Relaxed structures from a DFT study of the aqueous equilibrium C9H7NO ⇌ C9H6NO⁻ + H⁺; ligand, in any protonation state: 8-hydroxyquinolinate

They can include metastable forms and fragments. Learned potentials proposed many of the starting structures.

A dissolved species (9 C, 7 H, 1 N and 1 O atoms, singlet), relaxed in B3LYP-D4 in a continuum of water:
18
pbc="F F F"
O 2.261 1.488 -1.046
C 1.224 0.616 -1.088
C 0.903 -0.069 -2.244
C -0.19 -0.972 -2.247
C -0.951 -1.189 -1.116
C -0.639 -0.497 0.086
C -1.357 -0.65 1.302
C -0.973 0.071 2.414
C 0.134 0.952 2.317
N 0.826 1.12 1.205
C 0.458 0.416 0.102
H 1.495 0.091 -3.148
H -0.427 -1.503 -3.173
H -1.793 -1.886 -1.126
H -2.205 -1.338 1.34
H -1.504 -0.024 3.363
H 0.449 1.529 3.193
H 2.29 1.846 -0.134

A dissolved species (9 C, 7 H, 1 N and 1 O atoms, singlet), relaxed in B3LYP-D4 in a continuum of water:
18
pbc="F F F"
O -2.375 1.009 -1.458
C -1.109 0.869 -1.265
C -0.083 1.413 -2.069
C 1.282 1.213 -1.785
C 1.718 0.468 -0.697
C 0.75 -0.112 0.157
C 1.061 -0.894 1.301
C 0.062 -1.431 2.095
C -1.28 -1.196 1.76
N -1.565 -0.463 0.687
C -0.632 0.094 -0.135
H -0.374 2.008 -2.939
H 2.022 1.665 -2.452
H 2.779 0.32 -0.488
H 2.111 -1.067 1.55
H 0.293 -2.031 2.975
H -2.122 -1.583 2.334
H -2.542 -0.282 0.429

A dissolved species with 12 outer waters (9 C, 31 H, 1 N and 13 O atoms, singlet), relaxed in B3LYP-D4 in a continuum of water:
54
pbc="F F F"
O -0.406 -1.338 0.224
C -1.481 -2.153 0.047
C -1.623 -2.768 -1.185
C -2.71 -3.632 -1.447
C -3.66 -3.885 -0.48
C -3.542 -3.274 0.795
C -4.485 -3.497 1.834
C -4.323 -2.882 3.055
C -3.206 -2.034 3.241
N -2.309 -1.801 2.3
C -2.445 -2.396 1.08
H -0.875 -2.572 -1.956
H -2.788 -4.099 -2.432
H -4.504 -4.55 -0.672
H -5.332 -4.162 1.644
H -5.03 -3.034 3.872
H -3.05 -1.533 4.202
H -0.351 -0.889 1.111
O 2.56 3.587 -3.474
H 3.21 2.84 -3.424
H 3.037 4.358 -3.132
O 4.248 1.434 -3.37
H 3.911 0.849 -2.642
H 5.155 1.658 -3.114
O 0.51 0.174 -2.012
H 0.101 -0.241 -1.226
H 0.393 1.149 -1.909
O 2.489 -0.86 2.457
H 1.539 -0.644 2.603
H 2.474 -1.484 1.694
O -0.762 2.473 2.321
H 0.017 2.77 1.775
H -0.717 2.996 3.136
O 1.339 3.19 0.782
H 1.035 3.108 -0.155
H 2.055 2.521 0.879
O 2.264 -2.367 0.094
H 2.682 -1.692 -0.485
H 1.313 -2.144 0.053
O 3.15 -0.113 -1.405
H 2.196 0.008 -1.654
H 3.262 0.419 -0.583
O -0.179 -0.174 2.652
H -0.433 0.78 2.579
H -1.021 -0.707 2.724
O 0.486 2.902 -1.816
H -0.317 3.416 -2.062
H 1.207 3.195 -2.428
O 3.331 1.261 1.009
H 3.072 0.516 1.619
H 4.201 1.562 1.31
O -1.838 4.294 -2.417
H -2.096 4.221 -3.349
H -1.753 5.249 -2.265

A dissolved species with 12 outer waters (9 C, 31 H, 1 N and 13 O atoms, singlet), relaxed in B3LYP-D4 in a continuum of water:
54
pbc="F F F"
O -0.374 -0.373 -1.173
C -1.576 -1.006 -1.279
C -2.201 -1.024 -2.514
C -3.441 -1.677 -2.693
C -4.063 -2.308 -1.636
C -3.444 -2.319 -0.359
C -4.029 -2.961 0.764
C -3.375 -2.961 1.976
C -2.118 -2.32 2.064
N -1.541 -1.706 1.045
C -2.177 -1.676 -0.165
H -1.719 -0.515 -3.351
H -3.907 -1.668 -3.681
H -5.027 -2.808 -1.76
H -4.998 -3.454 0.646
H -3.799 -3.447 2.856
H -1.567 -2.321 3.01
H -0.186 -0.007 -0.255
O -0.933 3.157 0.875
H -1.307 3.166 -0.038
H -0.676 2.222 1.037
O 3.652 0.412 -0.676
H 3.123 -0.32 -1.065
H 3.266 1.24 -1.045
O 1.166 -2.87 0.888
H 1.544 -2.552 0.038
H 0.31 -2.398 0.959
O 2.765 -2.02 2.922
H 2.207 -2.394 2.19
H 3.612 -2.487 2.861
O 2.488 2.767 -1.571
H 3.05 3.359 -2.093
H 2.202 3.297 -0.772
O 0.215 1.814 -2.836
H 1.034 2.179 -2.423
H 0.037 0.991 -2.336
O 2.018 -1.692 -1.517
H 2.14 -2.18 -2.345
H 1.138 -1.258 -1.585
O 1.642 4.117 0.588
H 2.121 3.775 1.38
H 0.705 3.822 0.708
O 3.027 3.038 2.745
H 2.556 3.156 3.584
H 2.92 2.079 2.521
O 0.032 0.591 1.237
H 0.989 0.523 1.504
H -0.421 -0.23 1.531
O 2.654 0.498 1.851
H 2.807 -0.377 2.283
H 3.07 0.439 0.95
O -1.848 3.237 -1.746
H -2.645 2.709 -1.9
H -1.119 2.739 -2.199

A dissolved species with 12 outer waters (9 C, 31 H, 1 N and 13 O atoms, singlet), relaxed in B3LYP-D4 in a continuum of water:
54
pbc="F F F"
O -1.174 0.225 -0.381
C -1.836 -0.961 -0.375
C -2.262 -1.466 -1.593
C -2.947 -2.698 -1.671
C -3.218 -3.43 -0.532
C -2.794 -2.942 0.731
C -3.043 -3.644 1.94
C -2.604 -3.129 3.139
C -1.898 -1.904 3.13
N -1.646 -1.221 2.027
C -2.086 -1.7 0.825
H -2.058 -0.889 -2.497
H -3.267 -3.064 -2.649
H -3.753 -4.38 -0.581
H -3.584 -4.593 1.898
H -2.782 -3.645 4.084
H -1.523 -1.478 4.066
H -0.931 0.558 0.515
O 4.956 2.491 -0.17
H 5.134 3.417 -0.396
H 4.051 2.308 -0.52
O -0.062 0.256 -4.438
H 0.42 -0.018 -3.617
H 0.629 0.475 -5.081
O 1.27 -2.757 -0.902
H 0.381 -3.134 -0.991
H 1.315 -2.431 0.034
O -1.33 3.507 0.861
H -1.052 2.708 1.37
H -1.218 4.25 1.473
O 0.336 3.577 -1.355
H -0.248 3.579 -0.56
H -0.218 3.191 -2.074
O -0.448 1.254 2.13
H -0.842 0.354 2.286
H 0.529 1.131 2.061
O -1.247 2.509 -3.385
H -0.84 1.706 -3.795
H -2.079 2.195 -2.999
O 1.051 -0.267 -2.019
H 1.206 -1.193 -1.707
H 0.286 0.025 -1.478
O 1.417 -1.752 1.639
H 0.49 -1.626 1.904
H 1.781 -0.833 1.612
O 4.647 1.86 2.491
H 4.584 2.666 3.025
H 4.829 2.174 1.57
O 2.212 0.867 1.609
H 2.274 1.243 0.695
H 3.026 1.187 2.064
O 2.404 1.865 -0.939
H 2.088 1.053 -1.4
H 1.674 2.526 -1.077

A dissolved species (9 C, 6 H, 1 N and 1 O atoms, charge -1, singlet), relaxed in B3LYP-D4 in a continuum of water:
17
pbc="F F F"
O -0.731 2.692 1.368
C -0.014 1.668 1.033
C 1.315 1.487 1.484
C 2.097 0.375 1.123
C 1.608 -0.621 0.293
C 0.282 -0.511 -0.2
C -0.293 -1.491 -1.054
C -1.585 -1.34 -1.506
C -2.312 -0.194 -1.1
N -1.812 0.738 -0.308
C -0.538 0.616 0.154
H 1.736 2.255 2.14
H 3.119 0.302 1.511
H 2.217 -1.484 0.012
H 0.306 -2.36 -1.342
H -2.053 -2.078 -2.162
H -3.342 -0.053 -1.447

A dissolved species with 12 outer waters (9 C, 30 H, 1 N and 13 O atoms, charge -1, singlet), relaxed in B3LYP-D4 in a continuum of water:
53
pbc="F F F"
O 1.007 -0.045 0.47
C 1.527 -1.242 0.287
C 2.077 -1.977 1.345
C 2.607 -3.273 1.165
C 2.605 -3.882 -0.075
C 2.064 -3.186 -1.187
C 2.026 -3.754 -2.489
C 1.492 -3.039 -3.538
C 1 -1.738 -3.283
N 1.017 -1.178 -2.087
C 1.529 -1.863 -1.024
H 2.086 -1.523 2.338
H 3.021 -3.798 2.03
H 3.008 -4.887 -0.219
H 2.425 -4.761 -2.638
H 1.448 -3.449 -4.548
H 0.583 -1.139 -4.1
O -2.34 2.57 1.274
H -2.798 2.395 2.128
H -2.061 1.671 0.962
O 0.206 3.481 1.939
H -0.722 3.243 1.706
H 0.725 3.211 1.148
O 1.541 1.727 -4.954
H 2.284 1.106 -4.93
H 1.099 1.617 -4.075
O -3.423 1.696 3.7
H -3.08 2.175 4.47
H -2.831 0.91 3.605
O -2.425 0.973 -2.198
H -2.858 1.797 -1.881
H -1.488 1.224 -2.381
O 0.697 0.874 2.971
H 0.532 1.823 2.778
H 0.881 0.49 2.067
O 1.56 2.414 -0.271
H 1.479 1.45 -0.009
H 2.509 2.585 -0.362
O -1.653 0.078 0.321
H -0.657 0.03 0.285
H -1.958 0.271 -0.596
O 0.276 1.391 -2.543
H 0.539 0.457 -2.27
H 0.683 1.948 -1.844
O -3.656 3.216 -1.036
H -3.229 3.081 -0.153
H -3.317 4.067 -1.353
O -1.71 -0.39 3.084
H -1.897 -0.357 2.122
H -0.838 0.086 3.147
O -0.879 -3.027 3.396
H -1.204 -2.099 3.312
H -1.51 -3.453 3.994

A dissolved species with 12 outer waters (9 C, 30 H, 1 N and 13 O atoms, charge -1, singlet), relaxed in B3LYP-D4 in a continuum of water:
53
pbc="F F F"
O 1.063 0.805 0.088
C 2.159 0.253 -0.389
C 3.294 1.003 -0.719
C 4.457 0.406 -1.251
C 4.527 -0.956 -1.475
C 3.408 -1.769 -1.156
C 3.404 -3.175 -1.363
C 2.291 -3.917 -1.032
C 1.175 -3.247 -0.479
N 1.141 -1.942 -0.275
C 2.222 -1.18 -0.603
H 3.261 2.084 -0.56
H 5.314 1.041 -1.493
H 5.422 -1.422 -1.894
H 4.292 -3.651 -1.787
H 2.258 -4.998 -1.181
H 0.281 -3.813 -0.195
O -2.529 0.8 0.608
H -2.161 1.531 1.16
H -2.043 0.861 -0.252
O -2.942 -2.664 -0.702
H -3.673 -2.019 -0.565
H -2.29 -2.408 -0.005
O -0.963 0.78 -1.622
H -1.084 -0.092 -2.067
H -0.17 0.701 -1.017
O -1.165 -1.595 1.129
H -1.593 -0.714 1.02
H -0.316 -1.561 0.591
O -1.188 2.757 2.064
H -0.668 3.135 1.311
H -0.538 2.131 2.473
O -4.775 -0.627 -0.044
H -4.055 -0.012 0.234
H -5.221 -0.176 -0.777
O 0.515 3.435 0.002
H 0.816 2.483 0.004
H 0.04 3.533 -0.85
O -0.885 3.345 -2.484
H -1.782 3.704 -2.418
H -0.981 2.38 -2.283
O -1.431 -1.691 -2.764
H -1.971 -1.643 -3.567
H -2.027 -2.083 -2.074
O 0.814 1.01 2.763
H 0.938 0.856 1.788
H 0.502 0.152 3.125
O -2.042 4.686 3.823
H -1.747 3.989 3.186
H -3.009 4.665 3.779
O -0.219 -1.448 3.665
H 0.461 -2.129 3.777
H -0.587 -1.596 2.754

A dissolved species with 12 outer waters (9 C, 30 H, 1 N and 13 O atoms, charge -1, singlet), relaxed in B3LYP-D4 in a continuum of water:
53
pbc="F F F"
O 0.344 -0.268 0.018
C 1.384 -1.048 -0.206
C 2.39 -1.229 0.752
C 3.538 -2.007 0.495
C 3.725 -2.625 -0.726
C 2.732 -2.489 -1.731
C 2.869 -3.088 -3.012
C 1.876 -2.933 -3.953
C 0.725 -2.189 -3.6
N 0.561 -1.614 -2.421
C 1.542 -1.727 -1.478
H 2.275 -0.735 1.718
H 4.293 -2.108 1.279
H 4.62 -3.214 -0.938
H 3.77 -3.667 -3.233
H 1.953 -3.376 -4.948
H -0.092 -2.074 -4.32
O 0.322 1.412 2.068
H -0.53 1.261 2.537
H 0.358 0.723 1.337
O -3.359 2.386 5.407
H -4.319 2.28 5.333
H -2.997 1.95 4.597
O -2.979 1.839 0.483
H -2.678 0.906 0.36
H -2.172 2.391 0.399
O 2.693 1.312 -2.768
H 1.788 1.486 -2.415
H 2.915 0.432 -2.427
O 2.57 1.323 3.633
H 2.561 2.134 4.161
H 1.745 1.367 3.089
O -2.203 -0.821 0.266
H -1.211 -0.687 0.209
H -2.428 -1.094 -0.653
O -2.259 1.189 3.182
H -2.458 0.221 3.16
H -2.642 1.525 2.341
O -0.557 3.35 0.391
H -0.15 2.764 1.081
H -0.451 4.26 0.706
O -2.509 1.613 -2.529
H -1.544 1.68 -2.321
H -2.933 1.777 -1.667
O -2.825 -1.494 2.806
H -2.148 -2.098 3.144
H -2.62 -1.389 1.841
O -2.214 -1.19 -2.468
H -2.388 -0.23 -2.586
H -1.225 -1.253 -2.38
O 0.135 1.701 -1.749
H 0.032 2.454 -1.13
H 0.174 0.91 -1.134
